Relaxed surfaces of NiZn2Ti3 (P4/mmm)

Miller indices refer to the conventional cell with roughly a = 3.1 Å, c = 9.1 Å. A slab's termination, or an adsorbate's site, needn't be the most stable one. Unless it was free, the lattice is the bulk crystal's, which may come from another functional.

A (103) slab (5 Ni, 15 Ti and 10 Zn atoms, net moment 3.1 μB), relaxed in r2SCAN+rVV10 with the first 6 atoms held:
30
Lattice="3.0576 0 0 0 13.1296 0 0 0 23.6392" pbc="T T F"
Ti 1.529 8.813 11.725
Ti 1.529 0.156 11.82
Ni 0 6.721 11.82
Zn 0 11.044 11.767
Zn 0 2.398 11.872
Ti 1.529 4.629 11.914
Ti 1.529 13.104 7.269
Zn 0 2.255 7.377
Ti 1.529 9.2 7.365
Zn 0 6.913 7.51
Ti 1.529 4.577 7.567
Ni 0 11.201 7.773
Ni 0 9.151 9.362
Zn 0 0.299 9.501
Ti 1.529 2.565 9.59
Ti 1.529 11.148 9.624
Ti 1.529 7.054 9.72
Zn 0 4.853 9.762
Ti 1.529 6.388 13.919
Zn 0 8.59 13.877
Ti 1.529 2.294 14.015
Ti 1.529 10.878 14.049
Zn 0 0.014 14.138
Ni 0 4.291 14.277
Ni 0 2.241 15.866
Zn 0 6.529 16.129
Ti 1.529 8.865 16.072
Ti 1.529 4.242 16.274
Zn 0 11.187 16.262
Ti 1.529 0.338 16.37

A (213) slab (9 Ni, 27 Ti and 18 Zn atoms, net moment 8.7 μB), relaxed in r2SCAN+rVV10 with the first 18 atoms held:
54
Lattice="6.837 0 0 -1.3674 10.2505 0 0 0 24.8331" pbc="T T F"
Ti 4.786 1.151 11.109
Zn 1.367 9.638 11.133
Ni 0 2.736 11.163
Ti 2.051 4.321 11.217
Zn 4.102 6.084 11.193
Ti -0.684 7.861 11.163
Ti 2.051 1.699 12.363
Ni 4.102 3.283 12.417
Zn 1.367 6.632 12.446
Ti 3.419 8.409 12.417
Zn 5.47 10.186 12.387
Ti 6.153 4.868 12.471
Zn 4.102 0.482 13.64
Ti 6.153 2.246 13.616
Ni 1.367 3.831 13.67
Ti 3.419 5.415 13.724
Zn 5.47 7.179 13.7
Ti 0.684 8.956 13.67
Ti 4.723 9.947 7.493
Ti 3.559 2.578 7.612
Zn 5.51 4.428 7.615
Ti 0.69 6.176 7.575
Zn 2.801 7.979 7.556
Ni 1.388 1.087 7.818
Zn 0.201 8.726 8.252
Zn 3.012 5.177 8.395
Ni 5.772 1.902 8.607
Ti 5.033 6.941 8.648
Ti 3.566 0.17 8.682
Ti 0.915 3.356 8.671
Ti 0.578 0.466 9.85
Ti 1.861 7.195 9.877
Ni 2.496 2.043 10.042
Ti 4.613 3.656 9.952
Zn -0.138 5.423 10.013
Zn 3.986 8.965 9.956
Zn 1.505 1.144 14.82
Ni 5.709 4.524 14.791
Ti 3.592 2.911 14.881
Zn 2.851 7.853 14.877
Ti 0.79 6.101 14.983
Ti 4.976 9.622 14.956
Ti 0.452 3.211 16.162
Ni 2.433 4.664 16.226
Ti 4.638 6.397 16.151
Ti 1.804 9.877 16.185
Zn 5.192 1.389 16.438
Zn -0.201 8.091 16.581
Ni -0.02 5.479 17.015
Zn 2.694 2.138 17.218
Ti 4.645 3.989 17.221
Ti 0.678 0.391 17.258
Ti 2.114 6.87 17.34
Zn 4.036 8.838 17.277

A (110) slab (5 Ni, 15 Ti and 10 Zn atoms, net moment 4.4 μB), relaxed in r2SCAN+rVV10:
30
Lattice="4.3241 0 0 0 9.3939 0 0 0 23.3482" pbc="T T F"
Ti 0 1.341 7.334
Zn 2.162 2.92 7.3
Zn 2.162 6.474 7.3
Ti 0 8.053 7.334
Ti 0 4.697 7.38
Ni 2.162 0 7.699
Ti 2.162 4.697 9.351
Zn 0 3.06 9.495
Zn 0 6.334 9.495
Ni 0 0 9.552
Ti 2.162 1.476 9.569
Ti 2.162 7.918 9.569
Ni 2.162 0 11.674
Ti 0 1.47 11.674
Zn 2.162 3.172 11.674
Ti 0 4.697 11.674
Zn 2.162 6.221 11.674
Ti 0 7.924 11.674
Ni 0 0 13.797
Ti 2.162 1.476 13.779
Ti 2.162 7.918 13.779
Zn 0 3.06 13.853
Zn 0 6.334 13.853
Ti 2.162 4.697 13.997
Ni 2.162 0 15.649
Ti 0 1.341 16.015
Zn 2.162 2.92 16.048
Ti 0 4.697 15.968
Zn 2.162 6.474 16.048
Ti 0 8.053 16.015

A (001) slab (2 Ni, 6 Ti and 4 Zn atoms, net moment 3.2 μB), relaxed in r2SCAN+rVV10 with the first 6 atoms held:
12
Lattice="3.0576 0 0 0 3.0576 0 0 0 31.862" pbc="T T F"
Ti 1.529 1.529 12.257
Ni 0 0 13.687
Ti 1.529 1.529 15.118
Zn 0 0 16.744
Ti 1.529 1.529 18.384
Zn 0 0 20.025
Zn 0 0 7.29
Ti 1.529 1.529 8.927
Zn 0 0 10.611
Ti 1.529 1.529 21.639
Ni 0 0 22.968
Ti 1.529 1.529 24.505

A (205) slab (9 Ni, 27 Ti and 18 Zn atoms, net moment 7.4 μB), relaxed in r2SCAN+rVV10 with the first 22 atoms held:
54
Lattice="3.0576 0 0 0 24.222 0 0 0 25.2219" pbc="T T F"
Ti 1.529 16.358 10.597
Zn 0 14.132 10.757
Ti 1.529 11.894 10.907
Zn 0 9.657 11.058
Ti 1.529 7.431 11.218
Ni 0 5.357 11.5
Ti 1.529 3.282 11.783
Zn 0 1.056 11.943
Ti 1.529 23.041 12.093
Zn 0 20.803 12.244
Ti 1.529 18.577 12.403
Ni 0 16.503 12.686
Ti 1.529 14.428 12.969
Zn 0 12.202 13.129
Ti 1.529 9.965 13.279
Zn 0 7.727 13.429
Ti 1.529 5.501 13.589
Ni 0 3.427 13.872
Ti 1.529 1.352 14.155
Zn 0 23.348 14.314
Ti 1.529 21.111 14.465
Zn 0 18.873 14.615
Zn 0 0.144 7.527
Ti 1.529 2.451 7.556
Ti 1.529 22.122 7.577
Ti 1.529 18.32 8.103
Ni 0 20.341 8.282
Zn 0 16.074 8.405
Ti 1.529 13.78 8.606
Zn 0 11.483 8.702
Ti 1.529 9.22 8.831
Ti 1.529 5.269 9.245
Ni 0 7.314 9.421
Zn 0 3.11 9.628
Ti 1.529 0.794 9.707
Zn 0 22.724 9.765
Ti 1.529 20.481 10.124
Ni 0 18.376 10.201
Ti 1.529 16.614 14.788
Ti 1.529 12.723 15.249
Zn 0 10.532 15.456
Ni 0 14.752 15.517
Ti 1.529 8.27 15.625
Ni 0 1.569 15.923
Ti 1.529 3.715 15.942
Zn 0 6.089 15.891
Ti 1.529 23.862 16.541
Zn 0 21.588 16.658
Ti 1.529 19.269 16.763
Zn 0 16.975 16.993
Ni 0 12.719 17.104
Ti 1.529 14.716 17.463
Zn 0 8.359 17.747
Ti 1.529 10.703 17.657

A (214) slab (9 Ni, 27 Ti and 18 Zn atoms, net moment 8.4 μB), relaxed in r2SCAN+rVV10 with the first 20 atoms held:
54
Lattice="6.837 0 0 2.7348 10.8702 0 0 0 25.108" pbc="T T F"
Ti 0.684 1.172 10.668
Zn 8.204 10.293 10.895
Ti 6.153 8.531 11.13
Zn 4.102 6.77 11.364
Ti 2.051 5.021 11.591
Ni 6.837 3.44 11.721
Ti 4.786 1.86 11.85
Zn 2.735 0.111 12.077
Ti 3.419 9.219 12.311
Zn 8.204 7.458 12.546
Ti 6.153 5.709 12.773
Ni 4.102 4.128 12.902
Ti 2.051 2.548 13.031
Zn 6.837 0.799 13.258
Ti 7.521 9.907 13.493
Zn 5.47 8.146 13.728
Ti 3.419 6.397 13.955
Ni 1.367 4.816 14.084
Ti 6.153 3.236 14.213
Zn 4.102 1.487 14.44
Zn 2.717 8.402 7.591
Ti 7.529 6.516 7.798
Zn 5.504 4.735 7.964
Ti 3.579 2.84 8.187
Ti 6.069 0.131 8.366
Ni 1.36 1.465 8.538
Zn 6.915 9.073 8.542
Zn 2.966 5.463 8.704
Ti 4.941 7.226 8.867
Ti 7.727 3.787 9.107
Ni 5.772 2.32 9.307
Zn 4.156 9.733 9.433
Ti 3.498 0.61 9.539
Ti 2.068 7.779 9.949
Zn 6.802 6.016 10.291
Ti 4.681 4.266 10.42
Ni 2.559 2.756 10.648
Ti 4.883 10.615 14.702
Zn 2.761 8.844 14.857
Ti 7.462 7.204 15.09
Ni 5.765 5.351 15.329
Ti 3.397 3.878 15.436
Zn 1.194 2.068 15.762
Ti 6.008 0.299 15.871
Ni 2.516 6.279 16.252
Ti 4.692 7.734 16.3
Zn 6.68 9.48 16.484
Ti 7.662 4.6 16.658
Zn 5.577 2.883 16.765
Ti 3.432 1.227 16.924
Ni 6.868 6.868 17.222
Zn 4.089 10.28 17.167
Ti 8.934 8.399 17.403
Ti 4.538 5.311 17.452

A (101) slab (4 Ni, 12 Ti and 8 Zn atoms, net moment 2.7 μB), relaxed in r2SCAN+rVV10 with the first 8 atoms held:
24
Lattice="3.0576 0 0 0 9.879 0 0 0 25.3839" pbc="T T F"
Ti 1.529 9.82 11.208
Zn 0 5.08 11.273
Ti 1.529 3.047 12.219
Ni 0 7.986 12.219
Zn 0 1.014 13.165
Ti 1.529 6.153 13.23
Ti 1.529 8.874 14.115
Zn 0 4.134 14.18
Zn 0 3.217 7.326
Ti 1.529 8.128 7.696
Ti 1.529 1.028 8.209
Zn 0 5.823 8.188
Ti 1.529 3.946 9.313
Ni 0 9.191 9.433
Ti 1.529 7.077 10.201
Zn 0 1.916 10.27
Ti 1.529 2.132 15.216
Ni 0 7.421 15.43
Zn 0 0.053 15.992
Ti 1.529 5.443 15.973
Zn 0 3.509 17.148
Ti 1.529 8.142 17.284
Ni 0 6.152 17.68
Ti 1.529 1.21 17.841

A (215) slab (10 Ni, 30 Ti and 20 Zn atoms, net moment 9.2 μB), relaxed in r2SCAN+rVV10 with the first 24 atoms held:
60
Lattice="6.837 0 0 0 11.6185 0 0 0 25.4753" pbc="T T F"
Zn 5.47 11.561 10.667
Ti 2.051 5.582 10.79
Ni 0 4.023 11.079
Ti 3.419 9.833 11.079
Ti 4.786 2.464 11.368
Zn 1.367 8.104 11.492
Zn 2.735 0.747 11.772
Ti 6.153 6.387 11.896
Ni 4.102 4.828 12.185
Ti 0.684 10.637 12.185
Ti 2.051 3.269 12.474
Zn 5.47 8.909 12.597
Zn 0 1.552 12.878
Ti 3.419 7.192 13.001
Ni 1.367 5.633 13.29
Ti 4.786 11.442 13.29
Ti 6.153 4.074 13.58
Zn 2.735 9.713 13.703
Zn 4.102 2.357 13.983
Ti 0.684 7.996 14.107
Ti 2.051 0.628 14.396
Ni 5.47 6.437 14.396
Ti 3.419 4.878 14.685
Zn 0 10.518 14.809
Zn 6.736 9.117 7.512
Ti 3.658 3.134 7.761
Ti 4.738 7.286 7.944
Ti 6.092 0.153 8.084
Ni 1.3 1.638 8.154
Zn 2.595 5.592 8.196
Ti 0.478 3.94 8.463
Zn 4.102 9.932 8.466
Ti 2.098 8.139 8.927
Ni 5.661 2.294 9.078
Ti 3.454 0.891 9.185
Zn 0.072 6.474 9.196
Zn 1.468 10.734 9.176
Ti 4.747 4.781 9.66
Ni 2.372 3.377 9.828
Ti 6.194 9.033 9.966
Ti 0.75 1.56 10.328
Zn 4.122 7.311 10.486
Zn 1.348 3.15 14.989
Ti 4.72 8.901 15.147
Ti 6.112 1.428 15.509
Ni 3.098 7.083 15.648
Ti 0.722 5.679 15.815
Zn 5.398 3.986 16.279
Ti 2.015 9.57 16.29
Zn 4.002 11.346 16.3
Ni 6.645 8.166 16.397
Ti 3.372 2.322 16.549
Zn 1.368 0.529 17.009
Ti 4.992 6.521 17.012
Zn 2.875 4.869 17.28
Ni 4.17 8.822 17.321
Ti 6.215 10.308 17.392
Ti 0.732 3.175 17.531
Ti 1.812 7.327 17.714
Zn 5.571 1.343 17.963

A (100) slab (4 Ni, 12 Ti and 8 Zn atoms, net moment 4.5 μB), relaxed in r2SCAN+rVV10 with the first 12 atoms held:
24
Lattice="3.0576 0 0 0 9.3939 0 0 0 25.4016" pbc="T T F"
Ni 0 0 10.408
Zn 0 3.056 10.408
Zn 0 6.337 10.408
Ti 1.529 1.431 11.936
Ti 1.529 4.697 11.936
Ti 1.529 7.963 11.936
Ni 0 0 13.465
Zn 0 3.056 13.465
Zn 0 6.337 13.465
Ti 1.529 1.431 14.994
Ti 1.529 4.697 14.994
Ti 1.529 7.963 14.994
Zn 0 3.077 7.27
Zn 0 6.317 7.27
Ni 0 0 7.603
Ti 1.529 1.462 8.835
Ti 1.529 4.697 8.822
Ti 1.529 7.932 8.835
Ni 0 0 16.47
Zn 0 3.028 16.539
Zn 0 6.366 16.539
Ti 1.529 1.361 18.036
Ti 1.529 4.697 17.987
Ti 1.529 8.033 18.036

A (108) slab (10 Ni, 30 Ti and 20 Zn atoms, net moment 13.2 μB), relaxed in r2SCAN+rVV10 with the first 27 atoms held:
60
Lattice="3.0576 0 0 0 26.2026 0 0 0 27.9807" pbc="T T F"
Ti 1.529 20.751 11.622
Zn 0 15.881 11.735
Ti 1.529 11.017 11.861
Ni 0 6.222 12.17
Ti 1.529 1.428 12.479
Zn 0 22.766 12.605
Ti 1.529 17.896 12.718
Zn 0 13.027 12.831
Ti 1.529 8.162 12.957
Ni 0 3.368 13.266
Ti 1.529 24.776 13.575
Zn 0 19.912 13.701
Ti 1.529 15.042 13.814
Zn 0 10.172 13.927
Ti 1.529 5.308 14.054
Ni 0 0.513 14.362
Ti 1.529 21.922 14.671
Zn 0 17.057 14.798
Ti 1.529 12.188 14.91
Zn 0 7.318 15.023
Ti 1.529 2.454 15.15
Ni 0 23.862 15.459
Ti 1.529 19.067 15.767
Zn 0 14.203 15.894
Ti 1.529 9.333 16.007
Zn 0 4.464 16.119
Ti 1.529 25.802 16.246
Zn 0 0.845 7.344
Ti 1.529 2.928 8.395
Zn 0 24.414 8.474
Ti 1.529 9.912 9.22
Zn 0 5.084 9.285
Ti 1.529 0.244 9.414
Zn 0 21.554 9.521
Ti 1.529 7.216 10.182
Ni 0 11.823 10.276
Zn 0 2.249 10.472
Ti 1.529 23.538 10.513
Zn 0 18.754 10.638
Ti 1.529 13.797 10.72
Ni 0 9.12 11.179
Ti 1.529 4.31 11.353
Zn 0 25.591 11.506
Ni 0 20.946 16.443
Ti 1.529 16.27 16.902
Zn 0 11.265 17.014
Ti 1.529 6.461 17.142
Zn 0 1.665 17.222
Ti 1.529 22.911 17.359
Ni 0 18.456 17.56
Ti 1.529 13.27 17.834
Zn 0 8.433 18.138
Ti 1.529 3.778 18.179
Ti 1.529 20.267 18.471
Ni 0 15.04 18.623
Ti 1.529 10.542 19.118
Zn 0 5.855 19.206
Ti 1.529 17.198 19.377
Ni 0 12.57 19.495
Ti 1.529 14.522 20.471

A (212) slab (8 Ni, 24 Ti and 16 Zn atoms, net moment 8.8 μB), relaxed in r2SCAN+rVV10 with the first 18 atoms held:
48
Lattice="6.837 0 0 1.3674 9.7839 0 0 0 25.0012" pbc="T T F"
Ti 2.051 9.748 10.574
Ni 2.735 1.529 10.83
Ti 4.786 3.094 11.087
Zn 6.837 4.846 11.289
Ti 2.051 6.612 11.487
Zn 4.102 8.378 11.684
Ti 4.786 0.346 11.886
Ni 6.837 1.911 12.143
Ti 2.051 3.476 12.4
Zn 4.102 5.228 12.602
Ti 6.153 6.994 12.799
Zn 1.367 8.76 12.997
Ti 2.051 0.729 13.199
Ni 4.102 2.293 13.456
Ti 6.153 3.858 13.712
Zn 1.367 5.61 13.914
Ti 3.419 7.376 14.112
Zn 5.47 9.143 14.31
Zn 1.288 3.483 7.389
Ti 3.346 5.34 7.751
Zn 5.505 7.158 7.836
Ti 7.488 9.102 8.062
Ni 1.377 0.809 8.494
Ti 3.534 2.383 8.512
Zn 5.658 4.161 8.488
Zn 2.839 7.77 8.838
Ti 7.65 5.905 8.863
Ti 4.866 9.417 9.195
Ni 5.529 1.144 9.704
Ti 0.654 2.719 9.738
Zn 2.678 4.408 10.085
Ti 4.687 6.178 10.133
Zn 6.793 7.974 10.4
Ti 6.247 1.146 14.53
Ni 1.54 2.766 14.67
Ti 3.45 4.3 15.006
Zn 5.455 6.004 15.145
Ti 7.444 7.7 15.455
Ti 3.229 1.372 15.877
Zn 2.57 9.371 15.912
Ni 5.174 2.819 16.069
Ti 7.42 4.584 16.263
Zn 2.691 6.334 16.609
Ti 4.794 8.071 16.63
Zn 5.41 0.159 16.824
Ti 0.515 2.037 16.967
Ni 2.733 3.522 16.993
Ti 4.859 4.833 17.445

A (301) slab (11 Ni, 33 Ti and 22 Zn atoms, net moment 10.2 μB), relaxed in r2SCAN+rVV10 with the first 22 atoms held:
66
Lattice="3.0576 0 0 0 28.3471 0 0 0 25.5161" pbc="T T F"
Ni 0 9.009 11.073
Ti 1.529 23.183 11.073
Zn 0 12.048 11.403
Ti 1.529 26.43 11.426
Ti 1.529 0.928 11.734
Zn 0 15.31 11.757
Ti 1.529 4.175 12.087
Ni 0 18.348 12.087
Ti 1.529 7.422 12.439
Zn 0 21.387 12.416
Ti 1.529 10.267 12.748
Zn 0 24.649 12.77
Ti 1.529 13.514 13.1
Ni 0 27.687 13.1
Zn 0 2.379 13.43
Ti 1.529 16.761 13.452
Zn 0 5.641 13.783
Ti 1.529 19.606 13.761
Ni 0 8.679 14.113
Ti 1.529 22.853 14.113
Zn 0 11.718 14.443
Ti 1.529 26.1 14.465
Zn 0 3.358 7.274
Ti 1.529 17.56 7.6
Zn 0 6.295 7.654
Ti 1.529 20.296 7.685
Ti 1.529 23.416 8.146
Ni 0 9.28 8.317
Zn 0 12.406 8.298
Zn 0 15.342 8.484
Ti 1.529 26.896 8.491
Ti 1.529 1.349 8.576
Ti 1.529 4.548 9.039
Ni 0 18.927 9.18
Ti 1.529 7.711 9.384
Zn 0 21.611 9.454
Ti 1.529 10.623 9.673
Zn 0 24.991 9.691
Ti 1.529 13.783 10.032
Ni 0 28.125 10.111
Ti 1.529 16.977 10.259
Zn 0 2.696 10.388
Zn 0 5.958 10.782
Ti 1.529 19.884 10.815
Ti 1.529 0.598 14.686
Zn 0 14.824 14.779
Ti 1.529 3.881 15.228
Ni 0 18.373 15.343
Ti 1.529 7.137 15.485
Zn 0 21.023 15.464
Ti 1.529 10.011 15.849
Zn 0 24.31 15.832
Ni 0 27.503 16.053
Ti 1.529 13.074 16.274
Ti 1.529 16.453 16.263
Zn 0 1.921 16.363
Ni 0 8.396 16.904
Zn 0 5.516 16.983
Ti 1.529 19.369 16.969
Ti 1.529 22.505 17.105
Ti 1.529 25.913 17.411
Zn 0 11.292 17.667
Ti 1.529 0.252 17.818
Zn 0 14.776 17.796
Ni 0 17.503 17.785
Ti 1.529 3.374 17.981
